Relaxed crystal structures

Ca4O3 (P4/mmm), relaxed in r2SCAN:
{"group": "P4/mmm", "cell": {"a": 3.448, "c": 9.761}, "sites": [["Ca", "1a", 0, 0, 0], ["Ca", "1b", 0, 0, 0.5], ["Ca", "2h", 0.5, 0.5, 0.2419], ["O", "1c", 0.5, 0.5, 0], ["O", "2g", 0, 0, 0.2446]]}

Ca4O3 (R-3m), relaxed in r2SCAN:
{"group": "R-3m", "cell": {"a": 3.449, "c": 34.306}, "sites": [["Ca", "6c", 0, 0, 0.3732], ["Ca", "6c", 0, 0, 0.1201], ["O", "3a", 0, 0, 0], ["O", "6c", 0, 0, 0.2533]]}

Ca4O3 (Pm-3m), relaxed in r2SCAN:
{"group": "Pm-3m", "cell": {"a": 4.864}, "sites": [["Ca", "1a", 0, 0, 0], ["Ca", "3c", 0, 0.5, 0.5], ["O", "3d", 0.5, 0, 0]]}

Ca4O3 (P4/mmm), relaxed in r2SCAN:
{"group": "P4/mmm", "cell": {"a": 3.418, "c": 113.111}, "sites": [["Ca", "1a", 0, 0, 0], ["O", "1c", 0.5, 0.5, 0], ["Ca", "2h", 0.5, 0.5, 0.0211], ["O", "2g", 0, 0, 0.0211], ["Ca", "2g", 0, 0, 0.0422], ["O", "2h", 0.5, 0.5, 0.0422], ["Ca", "2h", 0.5, 0.5, 0.0633], ["O", "2g", 0, 0, 0.0633], ["Ca", "2g", 0, 0, 0.0844], ["O", "2h", 0.5, 0.5, 0.0844], ["Ca", "2h", 0.5, 0.5, 0.1055], ["O", "2g", 0, 0, 0.1055], ["Ca", "2g", 0, 0, 0.1267], ["O", "2h", 0.5, 0.5, 0.1267], ["Ca", "2h", 0.5, 0.5, 0.1478], ["O", "2g", 0, 0, 0.1478], ["Ca", "2g", 0, 0, 0.1689], ["O", "2h", 0.5, 0.5, 0.1689], ["Ca", "2h", 0.5, 0.5, 0.19], ["O", "2g", 0, 0, 0.19], ["Ca", "2g", 0, 0, 0.2111], ["O", "2h", 0.5, 0.5, 0.2111], ["Ca", "2h", 0.5, 0.5, 0.2322], ["O", "2g", 0, 0, 0.2322], ["Ca", "2g", 0, 0, 0.2533], ["O", "2h", 0.5, 0.5, 0.2533], ["Ca", "2h", 0.5, 0.5, 0.2744], ["O", "2g", 0, 0, 0.2744], ["Ca", "2g", 0, 0, 0.2955], ["O", "2h", 0.5, 0.5, 0.2955], ["Ca", "2h", 0.5, 0.5, 0.3167], ["O", "2g", 0, 0, 0.3166], ["Ca", "2g", 0, 0, 0.3375], ["O", "2h", 0.5, 0.5, 0.3379], ["Ca", "2h", 0.5, 0.5, 0.3609], ["Ca", "2g", 0, 0, 0.3884], ["Ca", "2h", 0.5, 0.5, 0.4161], ["Ca", "2g", 0, 0, 0.4439], ["Ca", "2h", 0.5, 0.5, 0.4718], ["Ca", "1b", 0, 0, 0.5]]}

Ca4O3 (P-3m1), relaxed in r2SCAN:
{"group": "P-3m1", "cell": {"a": 3.446, "c": 126.574}, "sites": [["O", "1a", 0, 0, 0], ["Ca", "2d", "1/3", "2/3", 0.0108], ["O", "2d", "2/3", "1/3", 0.0217], ["Ca", "2c", 0, 0, 0.0325], ["O", "2d", "1/3", "2/3", 0.0433], ["Ca", "2d", "2/3", "1/3", 0.0542], ["O", "2c", 0, 0, 0.065], ["Ca", "2d", "1/3", "2/3", 0.0758], ["O", "2d", "2/3", "1/3", 0.0867], ["Ca", "2c", 0, 0, 0.0975], ["O", "2d", "1/3", "2/3", 0.1083], ["Ca", "2d", "2/3", "1/3", 0.1192], ["O", "2c", 0, 0, 0.13], ["Ca", "2d", "1/3", "2/3", 0.1408], ["O", "2d", "2/3", "1/3", 0.1517], ["Ca", "2c", 0, 0, 0.1625], ["O", "2d", "1/3", "2/3", 0.1733], ["Ca", "2d", "2/3", "1/3", 0.1842], ["O", "2c", 0, 0, 0.195], ["Ca", "2d", "1/3", "2/3", 0.2058], ["O", "2d", "2/3", "1/3", 0.2167], ["Ca", "2c", 0, 0, 0.2275], ["O", "2d", "1/3", "2/3", 0.2383], ["Ca", "2d", "2/3", "1/3", 0.2492], ["O", "2c", 0, 0, 0.26], ["Ca", "2d", "1/3", "2/3", 0.2708], ["O", "2d", "2/3", "1/3", 0.2817], ["Ca", "2c", 0, 0, 0.2925], ["O", "2d", "1/3", "2/3", 0.3033], ["Ca", "2d", "2/3", "1/3", 0.3142], ["O", "2c", 0, 0, 0.325], ["Ca", "2d", "1/3", "2/3", 0.3358], ["O", "2d", "2/3", "1/3", 0.3467], ["Ca", "2c", 0, 0, 0.3576], ["Ca", "2d", "2/3", "1/3", 0.3835], ["Ca", "2d", "1/3", "2/3", 0.4094], ["Ca", "2c", 0, 0, 0.4352], ["Ca", "2d", "2/3", "1/3", 0.461], ["Ca", "2d", "1/3", "2/3", 0.487]]}

Ca4O3 (P4/nmm), relaxed in r2SCAN:
{"group": "P4/nmm", "origin": 1, "cell": {"a": 4.772, "c": 56.632}, "sites": [["O", "2a", 0, 0, 0], ["Ca", "2c", 0, 0.5, 0], ["Ca", "4f", 0, 0, 0.0424], ["O", "2c", 0, 0.5, 0.0424], ["O", "2c", 0, 0.5, 0.9576], ["O", "4f", 0, 0, 0.0849], ["Ca", "2c", 0, 0.5, 0.0849], ["Ca", "2c", 0, 0.5, 0.9151], ["Ca", "4f", 0, 0, 0.1273], ["O", "2c", 0, 0.5, 0.1274], ["O", "2c", 0, 0.5, 0.8728], ["O", "4f", 0, 0, 0.1698], ["Ca", "2c", 0, 0.5, 0.1698], ["Ca", "2c", 0, 0.5, 0.8303], ["Ca", "4f", 0, 0, 0.2122], ["O", "2c", 0, 0.5, 0.2126], ["O", "2c", 0, 0.5, 0.7883], ["O", "4f", 0, 0, 0.2548], ["Ca", "2c", 0, 0.5, 0.2547], ["Ca", "2c", 0, 0.5, 0.7456], ["Ca", "4f", 0, 0, 0.2974], ["O", "2c", 0, 0.5, 0.3013], ["O", "2c", 0, 0.5, 0.7061], ["Ca", "2c", 0, 0.5, 0.3429], ["Ca", "2c", 0, 0.5, 0.4117], ["Ca", "2c", 0, 0.5, 0.4824], ["Ca", "2c", 0, 0.5, 0.5528], ["Ca", "2c", 0, 0.5, 0.6247]]}

Ca4O3 (Pmmm), relaxed in r2SCAN:
{"group": "Pmmm", "cell": {"a": 3.451, "b": 4.79, "c": 80.644}, "sites": [["Ca", "1a", 0, 0, 0], ["O", "1e", 0, 0.5, 0], ["Ca", "2t", 0.5, 0.5, 0.0209], ["O", "2s", 0.5, 0, 0.0209], ["Ca", "2q", 0, 0, 0.0418], ["O", "2r", 0, 0.5, 0.0419], ["Ca", "2t", 0.5, 0.5, 0.0628], ["O", "2s", 0.5, 0, 0.0628], ["Ca", "2q", 0, 0, 0.0837], ["O", "2r", 0, 0.5, 0.0837], ["Ca", "2t", 0.5, 0.5, 0.1046], ["O", "2s", 0.5, 0, 0.1046], ["Ca", "2q", 0, 0, 0.1255], ["O", "2r", 0, 0.5, 0.1256], ["Ca", "2t", 0.5, 0.5, 0.1465], ["O", "2s", 0.5, 0, 0.1465], ["Ca", "2q", 0, 0, 0.1674], ["O", "2r", 0, 0.5, 0.1674], ["Ca", "2t", 0.5, 0.5, 0.1883], ["O", "2s", 0.5, 0, 0.1883], ["Ca", "2q", 0, 0, 0.2092], ["O", "2r", 0, 0.5, 0.2093], ["Ca", "2t", 0.5, 0.5, 0.2302], ["O", "2s", 0.5, 0, 0.2302], ["Ca", "2q", 0, 0, 0.251], ["O", "2r", 0, 0.5, 0.2511], ["Ca", "2t", 0.5, 0.5, 0.272], ["O", "2s", 0.5, 0, 0.272], ["Ca", "2q", 0, 0, 0.2928], ["O", "2r", 0, 0.5, 0.293], ["Ca", "2t", 0.5, 0.5, 0.3141], ["O", "2s", 0.5, 0, 0.3139], ["Ca", "2q", 0, 0, 0.3343], ["O", "2r", 0, 0.5, 0.3348], ["Ca", "2t", 0.5, 0.5, 0.357], ["Ca", "2q", 0, 0, 0.3858], ["Ca", "2t", 0.5, 0.5, 0.4144], ["Ca", "2q", 0, 0, 0.443], ["Ca", "2t", 0.5, 0.5, 0.4714], ["Ca", "1c", 0, 0, 0.5]]}

Ca4O3 (P-3), relaxed in r2SCAN:
{"group": "P-3", "cell": {"a": 5.928, "c": 44.247}, "sites": [["O", "1a", 0, 0, 0], ["O", "2d", "1/3", "2/3", 0], ["Ca", "6g", 0.3333, 0, 0.0311], ["O", "6g", 0.6667, 0, 0.0622], ["Ca", "2c", 0, 0, 0.0933], ["Ca", "2d", "1/3", "2/3", 0.0933], ["Ca", "2d", "2/3", "1/3", 0.0933], ["O", "6g", 0.3333, 0, 0.1244], ["Ca", "6g", 0.6667, 0, 0.1556], ["O", "2c", 0, 0, 0.1867], ["O", "2d", "1/3", "2/3", 0.1867], ["O", "2d", "2/3", "1/3", 0.1867], ["Ca", "6g", 0.3334, -0.0002, 0.2178], ["O", "6g", 0.666, -0.0003, 0.2489], ["Ca", "2c", 0, 0, 0.2798], ["Ca", "2d", "1/3", "2/3", 0.2801], ["Ca", "2d", "2/3", "1/3", 0.2799], ["O", "6g", 0.3316, 0.0018, 0.3112], ["Ca", "6g", 0.6662, 0.0014, 0.3426], ["Ca", "2d", "1/3", "2/3", 0.4115], ["Ca", "2d", "2/3", "1/3", 0.421], ["Ca", "2c", 0, 0, 0.4546], ["Ca", "2d", "1/3", "2/3", 0.4931]]}

Ca4O3 (Pmm2), relaxed in r2SCAN:
{"group": "Pmm2", "cell": {"a": 3.427, "b": 52.752, "c": 6.791}, "sites": [["Ca", "1a", 0, 0, -0.003], ["Ca", "1a", 0, 0, 0.497], ["O", "1c", 0.5, 0, 0.247], ["O", "1c", 0.5, 0, 0.747], ["O", "2g", 0, 0.0453, -0.003], ["O", "2g", 0, 0.0453, 0.497], ["Ca", "2h", 0.5, 0.0453, 0.247], ["Ca", "2h", 0.5, 0.0453, 0.747], ["Ca", "2g", 0, 0.0906, -0.003], ["Ca", "2g", 0, 0.0906, 0.497], ["O", "2h", 0.5, 0.0906, 0.2469], ["O", "2h", 0.5, 0.0906, 0.747], ["O", "2g", 0, 0.1359, -0.003], ["O", "2g", 0, 0.1359, 0.497], ["Ca", "2h", 0.5, 0.1359, 0.247], ["Ca", "2h", 0.5, 0.1359, 0.747], ["Ca", "2g", 0, 0.1812, -0.003], ["Ca", "2g", 0, 0.1812, 0.497], ["O", "2h", 0.5, 0.1812, 0.2465], ["O", "2h", 0.5, 0.1812, 0.7474], ["O", "2g", 0, 0.2267, -0.0031], ["O", "2g", 0, 0.2263, 0.4969], ["Ca", "2h", 0.5, 0.2265, 0.2459], ["Ca", "2h", 0.5, 0.2265, 0.748], ["Ca", "2g", 0, 0.2723, -0.003], ["Ca", "2g", 0, 0.2713, 0.4969], ["O", "2h", 0.5, 0.272, 0.2433], ["O", "2h", 0.5, 0.272, 0.7506], ["O", "2g", 0, 0.3202, -0.0032], ["O", "2g", 0, 0.3143, 0.4969], ["Ca", "2h", 0.5, 0.3171, 0.2557], ["Ca", "2h", 0.5, 0.317, 0.7383], ["Ca", "2g", 0, 0.3665, -0.0009], ["Ca", "2h", 0.5, 0.382, 0.4995], ["Ca", "2h", 0.5, 0.4377, 0.21], ["Ca", "2g", 0, 0.4394, 0.7152], ["Ca", "1b", 0, 0.5, 1], ["Ca", "1d", 0.5, 0.5, 0.4976]]}

Ca4O3 (P4/nmm), relaxed in r2SCAN:
{"group": "P4/nmm", "origin": 1, "cell": {"a": 3.418, "c": 102.81}, "sites": [["Ca", "2c", 0, 0.5, 0.0116], ["O", "2c", 0.5, 0, 0.0116], ["Ca", "2c", 0.5, 0, 0.0348], ["O", "2c", 0, 0.5, 0.0348], ["Ca", "2c", 0, 0.5, 0.0581], ["O", "2c", 0.5, 0, 0.0581], ["Ca", "2c", 0.5, 0, 0.0813], ["O", "2c", 0, 0.5, 0.0813], ["Ca", "2c", 0, 0.5, 0.1045], ["O", "2c", 0.5, 0, 0.1045], ["Ca", "2c", 0.5, 0, 0.1277], ["O", "2c", 0, 0.5, 0.1277], ["Ca", "2c", 0, 0.5, 0.151], ["O", "2c", 0.5, 0, 0.151], ["Ca", "2c", 0.5, 0, 0.1742], ["O", "2c", 0, 0.5, 0.1742], ["Ca", "2c", 0, 0.5, 0.1974], ["O", "2c", 0.5, 0, 0.1974], ["Ca", "2c", 0.5, 0, 0.2206], ["O", "2c", 0, 0.5, 0.2206], ["Ca", "2c", 0, 0.5, 0.2439], ["O", "2c", 0.5, 0, 0.2439], ["Ca", "2c", 0.5, 0, 0.2671], ["O", "2c", 0, 0.5, 0.2671], ["Ca", "2c", 0, 0.5, 0.2903], ["O", "2c", 0.5, 0, 0.2903], ["Ca", "2c", 0.5, 0, 0.3136], ["O", "2c", 0, 0.5, 0.3135], ["Ca", "2c", 0, 0.5, 0.3365], ["O", "2c", 0.5, 0, 0.3369], ["Ca", "2c", 0.5, 0, 0.3622], ["Ca", "2c", 0, 0.5, 0.3925], ["Ca", "2c", 0.5, 0, 0.4229], ["Ca", "2c", 0, 0.5, 0.4535], ["Ca", "2c", 0.5, 0, 0.4845]]}

Ca4O3 (Pmmn), relaxed in r2SCAN:
{"group": "Pmmn", "origin": 2, "cell": {"a": 3.45, "b": 4.795, "c": 43.789}, "sites": [["Ca", "2a", 0.25, 0.25, 0.0193], ["Ca", "2a", 0.25, 0.25, 0.0963], ["Ca", "2a", 0.25, 0.25, 0.1733], ["Ca", "2a", 0.25, 0.25, 0.2502], ["Ca", "2a", 0.25, 0.25, 0.3267], ["Ca", "2a", 0.25, 0.25, 0.4211], ["Ca", "2a", 0.25, 0.25, 0.5263], ["Ca", "2a", 0.25, 0.25, 0.6316], ["Ca", "2a", 0.25, 0.25, 0.7107], ["Ca", "2a", 0.25, 0.25, 0.7881], ["Ca", "2a", 0.25, 0.25, 0.8652], ["Ca", "2a", 0.25, 0.25, 0.9422], ["O", "2b", 0.25, 0.75, 0.0193], ["O", "2b", 0.25, 0.75, 0.0963], ["O", "2b", 0.25, 0.75, 0.1734], ["O", "2b", 0.25, 0.75, 0.2504], ["O", "2b", 0.25, 0.75, 0.3275], ["O", "2b", 0.25, 0.75, 0.711], ["O", "2b", 0.25, 0.75, 0.7881], ["O", "2b", 0.25, 0.75, 0.8652], ["O", "2b", 0.25, 0.75, 0.9422]]}
